Relaxed structures from a DFT study of these cases:
- W on In's site with added H near the interface of amorphous Al2O3 on amorphous In3GaZn2O8
- W on In's site near the interface of amorphous Al2O3 on amorphous In3GaZn2O8

They can include metastable forms and reference structures, such as a clean host or a free molecule. Learned potentials proposed many of the starting structures, and made any amorphous part.

A periodic cell (Al52Ga10HIn29O158WZn20, charge +3, net moment 1 μB), relaxed in r2SCAN:
271
Lattice="11 0 0 0 11 0 0 0 26.1985" pbc="T T T"
O 0.318 10.064 0.225
O 7.541 9.468 0.257
In 8.255 3.482 0.423
In 2.557 3.759 0.637
O 5.566 7.14 0.634
Zn 6.92 0.22 0.82
Zn 3.588 0.353 0.759
O 9.219 5.159 1.021
Ga 5.742 5.252 1.059
In 3.488 7.435 1.089
In 9.39 9.105 1.09
O 5.991 3.179 1.191
O 1.334 7.728 1.188
O 3.866 5.204 1.436
In 0.07 6.043 1.396
Zn 0.059 2.48 1.614
O 3.266 9.678 1.702
O 9.206 2.215 1.761
O 3.307 2.05 1.911
Zn 1.338 9.705 1.951
O 1.059 4.003 2.285
O 9.393 7.491 2.426
O 5.84 0.085 2.459
O 0.864 0.812 2.541
O 8.811 10.521 2.592
Zn 8.441 5.716 2.705
In 5.319 2.105 2.819
O 6.507 5.599 2.801
O 3.998 7.26 3.152
Ga 10.312 0.162 3.422
Ga 2.337 1.548 3.442
Zn 4.152 5.191 3.423
In 4.336 9.508 3.476
Zn 8.873 2.73 3.569
O 0.524 6.514 3.618
O 0.166 9.461 3.592
O 7.157 1.961 3.962
O 9.436 4.51 4.023
Zn 2.288 7.124 4.109
Ga 10.161 7.752 4.121
In 7.272 10.683 4.155
O 3.566 0.407 4.255
O 4.684 3.508 4.288
In 0.656 4.456 4.322
O 6.129 8.93 4.283
In 6.41 6.895 4.574
O 10.031 1.461 4.658
O 1.783 2.59 4.864
O 2.672 5.343 4.852
O 2.876 8.748 5.026
O 8.537 7.139 5.059
Zn 1.133 9.55 5.273
In 6.341 2.877 5.641
O 6.829 4.998 5.723
O 8.716 10.144 5.741
O 10.867 8.13 5.916
Zn 4.258 0.459 6.042
O 6.277 0.47 5.96
In 8.953 5.04 6.036
In 3.235 3.835 6.09
O 0.09 4.802 6.336
Zn 1.165 1.587 6.438
O 5.285 7.03 6.411
In 9.132 1.029 6.523
O 4.589 2.307 6.725
O 8.174 2.976 6.772
In 3.74 8.224 6.838
O 1.401 10.653 6.783
In 8.891 8.388 6.911
Zn 0.414 6.557 6.994
Zn 5.906 5.487 7.367
O 10.69 1.689 7.631
O 4.263 10.112 7.581
O 2.12 2.912 7.654
O 9.377 6.438 7.665
O 1.857 7.759 7.848
In 6.416 10.616 7.854
O 4.244 4.676 8.102
Ga 0.939 9.522 8.114
O 7.291 8.77 8.273
O 8.148 0.716 8.444
In 3.934 2.489 8.698
O 10.232 9.144 8.772
In 7.904 2.866 8.866
In 0.432 3.03 8.97
O 6.898 4.811 9.021
O 5.415 0.858 9.348
Zn 8.752 5.647 9.28
O 9.593 3.916 9.667
Zn 2.168 7.585 9.784
O 1.818 9.668 9.765
In 3.85 10.435 9.766
O 2.765 1.266 9.967
In 4.909 5.151 10.039
O 4.848 8.584 10.124
In 8.966 0.082 10.297
In 6.983 8.2 10.262
Ga 10.325 8.197 10.399
O 10.604 1.402 10.457
O 1.592 3.777 10.519
O 8.797 7.106 10.616
O 4.544 3.199 10.672
Zn 1.154 0.302 10.759
O 0.61 6.953 10.755
O 7.837 2.023 10.862
O 3.311 6.467 10.913
Zn 5.925 1.794 11.035
O 7.393 10.048 11.166
O 5.86 6.508 11.302
Ga 2.812 2.674 11.475
O 10.273 9.671 11.574
In 9.559 2.857 11.685
In 1.5 5.397 11.912
O 3.523 9.492 11.916
W 4.449 7.777 11.959
H 6.913 5.155 12.234
O 1.994 1.189 12.352
Zn 9.125 6.143 12.368
O 10.448 4.552 12.489
O 7.726 4.791 12.632
Zn 6.385 10.497 12.746
O 5.404 1.157 12.77
O 2.887 4.049 12.774
O 5.92 8.44 12.838
O 10.011 1.495 13.311
Ga 10.04 9.13 13.341
O 3.504 7.363 13.416
O 8.803 7.726 13.444
In 2.415 9.633 13.61
Ga 0.817 1.438 13.7
O 0.709 8.402 13.768
O 1.009 5.69 14.101
Ga 5.885 2.129 14.223
O 5.655 3.963 14.239
Al 10.907 4.346 14.237
Zn 3.787 4.491 14.343
Al 7.497 4.305 14.369
O 7.697 2.511 14.507
In 7.127 8.267 14.612
O 0.894 2.965 14.686
O 6.581 10.316 14.674
O 1.282 10.976 14.672
O 9.507 10.013 14.881
O 9.337 4.673 14.965
Al 0.767 7.146 15.003
In 9.112 1.127 15.249
O 7.234 5.853 15.355
O 3.079 9.318 15.582
O 5.269 1.53 15.903
O 4.012 5.835 15.853
O 10.229 7.291 15.876
O 5.564 7.707 15.987
Al 8.925 6.089 16.052
Al 3.651 7.673 16.089
Al 6.198 0.019 16.25
O 3.017 3.557 16.241
O 1.95 6.961 16.25
Al 9.787 9.002 16.348
Al 1.875 10.512 16.33
Al 5.721 5.866 16.421
Al 1.219 2.683 16.495
O 8.107 8.36 16.62
O 10.381 2.126 16.659
Al 2.328 5.214 16.686
O 7.847 0.386 16.82
O 2.068 1.178 16.862
Al 4.534 2.849 16.934
O 0.62 4.378 16.934
O 0.329 9.711 16.964
O 5.735 4.182 17.172
O 5.502 9.848 17.375
Al 9.76 3.595 17.452
O 8.85 5.162 17.536
Al 6.549 8.284 17.526
O 8.025 2.883 17.857
O 3.85 7.796 17.933
O 6.576 6.419 17.984
Al 7.233 4.45 18.146
O 2.626 10.261 18.141
Al 7.901 1.225 18.384
O 4.21 2.055 18.446
O 2.526 5.336 18.438
Al 4.133 9.457 18.424
Al 2.534 1.17 18.714
Al 0.835 9.641 18.704
O 1.417 2.632 18.761
Al 2.693 6.978 19.012
O 6.454 0.605 19.188
O 10.197 3.521 19.208
Al 1.123 4.408 19.165
O 1.329 8.032 19.201
O 6.817 8.575 19.266
O 10.143 9.125 19.278
O 9.341 0.895 19.369
O 0.839 0.252 19.533
Al 10.89 1.873 19.547
O 0.027 5.783 19.456
Al 7.192 6.831 19.727
O 7.484 4.778 19.884
Al 10.649 7.47 19.939
Al 5.069 1.577 19.98
Al 9.418 5.072 19.996
O 8.909 6.842 20.041
O 4.524 9.394 20.18
Al 9.455 10.37 20.288
O 3.353 0.903 20.383
Al 6.369 10.02 20.35
O 3.425 6.794 20.586
O 1.84 4.334 20.919
O 5.915 6.423 20.901
O 5.901 2.868 20.969
O 7.96 10.248 21.111
O 0.446 1.93 21.267
O 5.549 0.404 21.413
Al 6.107 4.665 21.355
Al 4.814 7.788 21.352
Al 0.949 0.217 21.488
O 2.071 9.851 21.55
Al 3.781 10.526 21.514
O 0.133 7.451 21.648
O 9.82 4.661 21.661
Al 2.934 5.521 21.695
O 10.413 10.418 21.738
O 6.158 8.822 21.987
Al 1.363 3.112 22.114
O 4.35 4.59 22.233
Al 6.487 1.713 22.316
Al 1.683 8.181 22.418
Al 0.094 5.778 22.566
O 3.602 8.296 22.61
O 8.153 2.288 22.695
Al 7.546 9.589 22.701
O 7.165 4.859 22.846
O 1.868 6.327 22.836
O 2.755 2.42 23.01
Al 8.791 4.078 22.989
O 0.628 4.063 23.347
O 3.96 10.93 23.322
O 0.993 0.442 23.43
Al 10.433 10.01 23.444
Al 4.128 3.406 23.536
O 8.968 8.901 23.499
O 7.018 0.092 23.604
O 5.575 2.399 23.706
O 9.818 5.886 23.818
Al 2.624 0.873 23.9
O 0.727 8.826 23.884
O 4.982 6.442 24.086
Al 4.112 7.905 24.234
Al 8.501 1.481 24.27
Al 6.524 5.751 24.259
Al 5.391 10.802 24.375
Al 9.223 7.376 24.451
O 9.811 0.322 24.58
O 9.31 3.355 24.614
O 5.352 9.095 24.841
O 7.528 7.103 24.864
Al 0.031 3.871 24.971
O 3.987 3.385 25.315
Al 0.492 0.617 25.383
O 2.78 8.028 25.361
O 2.305 0.623 25.571
Al 5.672 2.594 25.614
O 6.556 4.575 25.59
Al 0.993 8.406 25.643
O 7.442 1.771 25.683
O 10.247 7.747 25.839
Al 6.521 8.201 25.84
O 5.168 0.767 25.853
O 0.428 2.348 25.867
O 0.994 4.965 25.976

A periodic cell (Al52Ga10HIn29O158WZn20, charge +2), relaxed in r2SCAN:
271
Lattice="11 0 0 0 11 0 0 0 26.1985" pbc="T T T"
O 7.532 9.484 0.242
O 0.322 10.067 0.205
In 8.213 3.538 0.404
In 2.545 3.763 0.63
O 5.516 7.151 0.562
Zn 6.931 0.251 0.8
Zn 3.593 0.351 0.775
O 9.209 5.202 0.989
Ga 5.715 5.279 1.03
O 5.974 3.218 1.139
In 3.461 7.465 1.1
In 9.393 9.123 1.067
O 1.315 7.74 1.158
O 3.841 5.228 1.409
In 0.079 6.042 1.417
Zn 0.041 2.47 1.609
O 9.18 2.256 1.692
O 3.271 9.679 1.725
O 3.289 2.063 1.895
Zn 1.338 9.72 1.947
O 1.034 4.01 2.273
O 5.829 0.138 2.413
O 9.437 7.512 2.4
O 0.856 0.821 2.515
O 8.844 10.552 2.542
O 6.507 5.648 2.741
Zn 8.438 5.763 2.689
In 5.321 2.149 2.777
O 3.957 7.272 3.161
Ga 2.315 1.57 3.437
Zn 4.117 5.207 3.404
Ga 10.323 0.146 3.451
Zn 8.874 2.781 3.505
O 0.563 6.538 3.62
O 0.221 9.477 3.609
In 4.29 9.486 3.553
O 7.168 2.022 3.895
O 9.432 4.553 4
Ga 10.19 7.765 4.103
In 7.262 10.732 4.086
O 4.678 3.535 4.213
O 6.16 8.949 4.185
O 3.485 0.379 4.256
In 0.634 4.465 4.321
Zn 2.313 7.145 4.259
O 10.067 1.549 4.572
In 6.388 6.916 4.551
O 2.646 5.321 4.829
O 1.769 2.598 4.875
O 8.53 7.158 5.004
O 2.957 8.729 5.196
Zn 1.193 9.524 5.316
In 6.321 2.907 5.59
O 8.782 10.226 5.584
O 6.822 5.02 5.692
O 6.246 0.547 5.848
O 10.845 8.148 5.893
Zn 4.222 0.56 6.016
In 8.936 5.056 6.032
In 3.169 3.876 6.123
O 0.075 4.838 6.331
O 5.217 7.01 6.324
In 9.195 1.107 6.428
Zn 1.22 1.573 6.488
O 4.539 2.407 6.651
O 8.149 2.985 6.744
In 8.862 8.451 6.795
O 1.353 10.649 6.827
Zn 0.379 6.59 7.036
In 3.842 8.27 7.098
Zn 5.858 5.511 7.327
O 10.699 1.76 7.609
O 9.347 6.494 7.647
O 4.323 10.328 7.613
O 2.129 2.876 7.71
In 6.446 10.84 7.793
O 1.778 7.775 7.868
O 7.181 8.878 7.995
O 4.195 4.748 8.15
Ga 0.94 9.499 8.167
O 8.318 0.624 8.334
In 3.981 2.62 8.718
In 7.751 2.764 8.832
O 10.199 9.201 8.818
O 5.88 1.637 8.947
In 0.397 3.056 9.025
O 6.853 4.856 8.982
Zn 8.695 5.606 9.221
O 4.319 8.059 9.304
O 9.475 3.852 9.655
Zn 2.306 7.58 9.804
In 6.552 8.179 9.83
O 1.854 9.745 9.791
In 3.974 10.22 9.756
In 9.292 0.046 10.069
O 3.224 1.182 10.133
In 4.972 5.21 10.063
Ga 10.188 8.041 10.338
O 1.878 3.675 10.398
O 8.504 7.181 10.438
O 10.788 1.44 10.47
Zn 1.392 0.452 10.637
O 0.624 6.915 10.627
O 5.945 10.09 10.635
O 4.708 3.299 10.826
O 7.941 1.645 10.858
Zn 5.984 1.717 10.941
O 3.317 6.364 11.231
O 5.856 6.569 11.467
O 9.921 9.52 11.516
Ga 3.031 2.614 11.556
In 9.321 2.898 11.728
In 1.433 5.234 11.789
O 3.435 9.114 11.966
Zn 7.906 6.331 12.13
W 4.342 7.541 12.337
O 2.067 1.034 12.445
O 10.854 3.995 12.431
O 7.921 4.464 12.532
Zn 5.845 10.425 12.605
O 5.247 1.238 12.7
O 2.872 3.946 12.844
H 5.431 3.955 13.012
O 5.8 8.49 12.989
O 9.934 1.451 13.35
Ga 9.896 8.982 13.283
O 8.558 7.666 13.419
In 2.229 9.848 13.52
Ga 0.742 1.483 13.646
O 0.636 8.418 13.7
O 3.654 7.119 13.883
O 5.56 3.861 13.974
O 0.972 5.687 13.979
Al 10.995 4.254 14.145
Ga 5.911 1.939 14.231
Al 7.708 4.211 14.253
Zn 3.579 4.366 14.49
O 7.634 2.463 14.605
O 6.443 10.547 14.613
O 1.083 0.022 14.735
In 7.137 8.543 14.664
O 0.946 2.916 14.763
O 9.358 9.882 14.841
O 9.442 4.569 14.922
Al 0.735 7.118 14.907
In 9.119 1.05 15.254
O 7.239 5.642 15.307
O 2.984 9.302 15.472
O 10.179 7.241 15.79
O 5.208 1.557 15.929
O 4.014 5.74 15.941
Al 8.934 5.972 15.948
Al 3.628 7.615 15.943
O 5.587 7.659 15.933
O 1.917 6.895 16.165
Al 6.14 0.056 16.296
O 2.991 3.523 16.299
Al 9.758 8.932 16.328
Al 1.816 10.477 16.311
Al 5.747 5.821 16.379
Al 1.197 2.619 16.548
O 8.069 8.388 16.646
O 10.369 2.065 16.696
Al 2.301 5.198 16.735
O 7.815 0.357 16.817
O 2.074 1.125 16.884
Al 4.506 2.836 16.997
O 0.617 4.33 17.014
O 0.277 9.657 16.957
O 5.738 4.128 17.144
O 5.457 9.81 17.335
Al 9.753 3.553 17.45
O 8.848 5.118 17.48
Al 6.506 8.235 17.508
O 8.02 2.844 17.86
O 6.575 6.374 17.947
O 3.815 7.759 17.855
Al 7.236 4.416 18.107
O 2.583 10.196 18.129
Al 7.883 1.191 18.385
Al 4.097 9.402 18.392
O 4.179 2.024 18.486
O 2.509 5.318 18.47
Al 2.505 1.114 18.733
Al 0.812 9.6 18.698
O 1.4 2.589 18.762
Al 2.698 6.967 19
Al 1.08 4.38 19.138
O 6.42 0.563 19.157
O 10.176 3.49 19.212
O 1.308 7.988 19.184
O 6.774 8.528 19.242
O 10.13 9.094 19.291
O 9.318 0.863 19.37
O 10.989 5.756 19.439
O 0.816 0.222 19.52
Al 10.866 1.842 19.54
Al 7.171 6.79 19.7
O 7.475 4.744 19.851
Al 10.626 7.436 19.931
Al 5.043 1.523 20.001
Al 9.395 5.043 19.992
O 8.882 6.815 20.034
O 4.498 9.35 20.15
Al 6.338 9.972 20.33
Al 9.437 10.341 20.288
O 3.32 0.84 20.398
O 3.415 6.78 20.584
O 1.801 4.32 20.909
O 5.895 6.375 20.867
O 5.899 2.821 20.963
O 7.932 10.215 21.084
O 0.424 1.91 21.258
Al 6.091 4.622 21.333
O 5.533 0.355 21.398
Al 4.811 7.737 21.365
Al 0.931 0.201 21.482
O 2.015 9.811 21.518
Al 3.745 10.438 21.52
O 0.108 7.425 21.638
O 9.811 4.641 21.652
Al 2.911 5.495 21.673
O 10.383 10.423 21.74
O 6.153 8.78 21.963
Al 1.33 3.101 22.106
O 4.327 4.554 22.195
Al 6.489 1.663 22.32
Al 1.653 8.169 22.402
Al 0.079 5.767 22.558
O 3.588 8.349 22.578
O 8.146 2.29 22.692
Al 7.521 9.58 22.686
O 7.148 4.856 22.817
O 1.863 6.325 22.819
O 2.724 2.411 22.996
Al 8.775 4.09 22.984
O 0.615 4.066 23.343
O 3.936 10.923 23.307
O 0.985 0.425 23.418
Al 10.417 10.018 23.446
Al 4.107 3.385 23.509
O 8.95 8.911 23.486
O 6.984 0.089 23.565
O 5.55 2.378 23.681
O 9.781 5.886 23.792
Al 2.61 0.869 23.893
O 4.976 6.488 23.937
O 0.706 8.817 23.863
Al 6.499 5.781 24.209
Al 4.099 7.935 24.209
Al 8.534 1.536 24.279
Al 9.203 7.383 24.434
Al 5.37 10.82 24.36
O 9.807 0.338 24.58
O 9.308 3.359 24.602
O 7.501 7.125 24.832
O 5.343 9.113 24.815
Al 0.03 3.873 24.975
O 3.97 3.398 25.285
O 2.773 8.038 25.339
Al 0.496 0.617 25.39
O 6.526 4.614 25.54
O 2.309 0.619 25.566
Al 5.652 2.601 25.584
Al 0.981 8.407 25.625
O 7.425 1.798 25.651
O 5.151 0.782 25.835
O 10.228 7.767 25.806
Al 6.508 8.226 25.823
O 0.438 2.352 25.853
O 0.986 4.977 25.965

A periodic cell (Al52Ga10HIn29O158WZn20, charge +3, net moment 1 μB), relaxed in r2SCAN:
271
Lattice="11 0 0 0 11 0 0 0 26.1985" pbc="T T T"
O 0.367 10.13 0.21
In 8.288 3.485 0.333
O 7.536 9.459 0.267
In 2.522 3.732 0.57
O 5.567 7.11 0.594
Zn 6.871 0.203 0.806
Zn 3.587 0.357 0.771
O 9.297 5.152 0.938
Ga 5.73 5.221 1.017
O 5.985 3.175 1.149
In 3.501 7.432 1.077
In 9.4 9.152 1.101
O 1.363 7.769 1.19
O 3.855 5.177 1.404
In 0.121 6.072 1.397
Zn 0.014 2.54 1.577
O 9.164 2.229 1.733
O 3.286 9.677 1.706
O 3.307 2.052 1.926
Zn 1.354 9.738 1.942
O 1.056 4.034 2.265
O 5.805 0.125 2.446
O 9.408 7.498 2.406
O 0.826 0.87 2.508
Zn 8.482 5.697 2.613
O 8.833 10.517 2.629
O 6.556 5.563 2.711
In 5.333 2.138 2.784
O 3.977 7.232 3.148
Ga 10.343 0.168 3.434
Ga 2.31 1.544 3.431
Zn 4.043 5.133 3.372
Zn 8.837 2.71 3.547
In 4.289 9.456 3.523
O 0.529 6.542 3.63
O 0.229 9.491 3.605
O 7.139 1.938 3.99
O 9.436 4.491 3.958
Ga 10.149 7.772 4.102
O 6.17 8.894 4.076
In 7.234 10.678 4.125
Zn 2.291 7.12 4.168
O 3.377 0.277 4.282
O 4.644 3.481 4.269
In 0.63 4.463 4.3
In 6.387 6.86 4.425
O 10 1.45 4.675
O 1.739 2.588 4.85
O 2.643 5.311 4.83
O 8.491 7.117 5.007
O 2.939 8.645 5.191
Zn 1.2 9.498 5.314
O 6.822 4.907 5.592
In 6.261 2.81 5.657
O 8.585 10.154 5.802
O 6.152 0.369 5.915
O 10.746 8.197 5.88
Zn 4.142 0.334 6.039
In 8.902 5.04 5.955
In 3.219 3.795 6.052
O 0.012 4.85 6.293
O 5.428 7.067 6.282
Zn 1.103 1.617 6.442
In 9.106 1.031 6.529
O 4.486 2.173 6.676
O 8.098 2.945 6.775
O 1.325 10.69 6.795
In 8.749 8.356 6.85
Zn 0.312 6.604 6.96
In 3.78 8 7.032
Zn 5.994 5.515 7.241
O 2.068 2.953 7.643
O 9.282 6.459 7.625
O 4.248 10.021 7.613
O 10.628 1.743 7.654
O 1.601 7.818 7.805
In 6.381 10.607 7.837
O 4.344 4.562 7.855
Ga 0.848 9.549 8.123
O 8.088 0.724 8.424
O 7.222 8.753 8.36
In 3.919 2.551 8.653
In 7.905 2.906 8.857
O 10.15 9.268 8.896
In 0.434 3.029 9.015
O 6.9 4.872 8.955
O 4.072 7.267 8.984
O 5.353 0.86 9.341
Zn 8.763 5.662 9.264
In 3.707 10.539 9.604
O 9.587 3.938 9.681
Zn 2.318 7.505 9.679
In 4.792 5.388 9.777
O 1.757 9.749 9.772
O 2.707 1.374 9.949
In 9.011 0.044 10.196
In 7.168 8.176 10.362
O 10.576 1.424 10.474
O 1.635 3.891 10.472
Ga 10.475 8.234 10.452
O 4.539 3.366 10.571
O 8.963 7.084 10.645
O 7.787 2.058 10.816
O 0.811 7.032 10.753
Zn 1.117 0.313 10.852
Zn 5.863 1.891 10.992
O 5.913 6.646 11.121
O 7.39 10.084 11.102
O 4.101 9.158 11.266
Ga 2.824 2.752 11.434
O 3.444 6.335 11.414
O 10.295 9.694 11.624
In 9.489 2.859 11.707
In 1.502 5.401 11.961
H 6.972 4.904 12.139
W 4.548 7.663 12.152
O 1.976 1.278 12.342
Zn 9.158 6.126 12.416
O 10.476 4.538 12.475
O 7.794 4.707 12.611
O 5.428 1.173 12.72
Zn 6.391 10.498 12.713
O 2.819 3.973 12.848
O 6.14 8.386 12.82
O 10.011 1.55 13.334
Ga 10.104 9.135 13.386
O 8.878 7.71 13.472
In 2.454 9.746 13.599
Ga 0.828 1.489 13.721
O 3.759 7.611 13.76
O 0.759 8.421 13.812
O 0.995 5.715 14.103
Ga 5.897 2.112 14.205
O 5.672 3.953 14.176
Al 10.915 4.349 14.227
Al 7.506 4.289 14.376
Zn 3.793 4.417 14.371
O 7.7 2.5 14.534
In 7.21 8.326 14.647
O 1.192 0.017 14.705
O 0.886 2.994 14.742
O 6.582 10.358 14.652
O 9.346 4.684 14.935
O 9.48 9.994 14.905
Al 0.773 7.163 15.031
In 9.132 1.124 15.268
O 7.246 5.833 15.355
O 3.058 9.386 15.626
O 4.042 5.823 15.838
O 5.267 1.541 15.889
O 10.238 7.288 15.916
Al 8.94 6.069 16.048
Al 3.684 7.705 15.967
O 5.607 7.719 15.977
Al 6.199 0.033 16.242
O 3.033 3.558 16.249
O 1.988 6.963 16.233
Al 1.844 10.535 16.336
Al 5.735 5.877 16.42
Al 9.793 9.001 16.388
Al 1.215 2.694 16.54
O 10.377 2.133 16.694
Al 2.378 5.231 16.689
O 8.114 8.379 16.653
O 7.846 0.392 16.826
O 2.069 1.189 16.883
Al 4.543 2.846 16.941
O 0.65 4.387 17.014
O 0.318 9.725 16.997
O 5.744 4.179 17.166
O 5.512 9.864 17.369
Al 9.74 3.575 17.506
O 8.851 5.143 17.527
Al 6.538 8.289 17.53
O 8.013 2.874 17.886
O 3.875 7.808 17.883
O 6.589 6.412 17.987
Al 7.233 4.452 18.151
O 2.615 10.274 18.177
Al 7.899 1.212 18.399
O 4.211 2.044 18.446
O 2.564 5.347 18.439
Al 4.13 9.462 18.397
Al 2.531 1.163 18.729
Al 0.852 9.642 18.731
O 1.411 2.626 18.779
Al 2.732 6.999 18.978
Al 1.138 4.422 19.126
O 6.455 0.59 19.204
O 1.343 8.02 19.197
O 10.177 3.515 19.254
O 6.825 8.572 19.265
O 10.162 9.12 19.308
O 9.339 0.891 19.385
O 0.03 5.772 19.482
O 0.83 0.255 19.564
Al 10.89 1.875 19.573
Al 7.207 6.835 19.724
O 7.494 4.771 19.89
Al 5.06 1.556 19.971
Al 9.427 5.074 20.041
Al 10.668 7.463 19.952
O 8.919 6.842 20.054
O 4.532 9.393 20.165
Al 9.471 10.37 20.308
O 3.357 0.894 20.394
Al 6.376 10.008 20.353
O 3.457 6.805 20.558
O 5.9 2.858 20.941
O 1.862 4.335 20.891
O 5.933 6.422 20.895
O 7.97 10.233 21.118
O 0.442 1.94 21.293
Al 6.104 4.664 21.327
Al 4.829 7.787 21.334
O 5.547 0.384 21.426
Al 0.949 0.228 21.512
Al 3.775 10.498 21.522
Al 2.958 5.522 21.65
O 2.06 9.851 21.552
O 9.784 4.699 21.734
O 0.145 7.445 21.663
O 10.413 10.431 21.769
O 6.176 8.807 21.978
Al 1.397 3.122 22.099
O 4.367 4.584 22.198
Al 6.451 1.71 22.272
Al 1.701 8.184 22.418
Al 0.154 5.784 22.591
O 3.629 8.329 22.592
O 8.142 2.179 22.658
Al 7.575 9.539 22.696
O 7.169 4.805 22.818
O 1.933 6.348 22.808
Al 8.727 3.905 22.909
O 2.787 2.411 22.974
O 0.699 4.092 23.325
O 3.954 10.919 23.337
O 1.008 0.449 23.457
Al 4.142 3.41 23.509
O 9.003 8.874 23.504
Al 10.462 10.005 23.47
O 7.043 0.03 23.636
O 5.585 2.385 23.68
Al 2.64 0.899 23.913
O 0.756 8.825 23.888
O 10.097 5.93 24.007
O 5.027 6.441 24.029
Al 8.405 1.315 24.237
Al 6.56 5.734 24.227
Al 4.132 7.889 24.212
Al 5.39 10.766 24.371
O 9.284 3.429 24.549
Al 9.295 7.375 24.494
O 9.811 0.314 24.588
O 7.581 7.072 24.849
O 5.38 9.065 24.826
Al 10.962 4.104 24.915
O 4.003 3.391 25.284
O 2.809 8.04 25.35
Al 0.487 0.72 25.379
O 2.31 0.767 25.596
Al 5.673 2.583 25.589
O 6.566 4.56 25.555
O 7.433 1.755 25.657
Al 1.024 8.449 25.651
O 5.162 0.752 25.834
O 0.383 2.477 25.828
Al 6.55 8.171 25.825
O 10.263 7.832 25.885
O 1.057 5.051 25.962
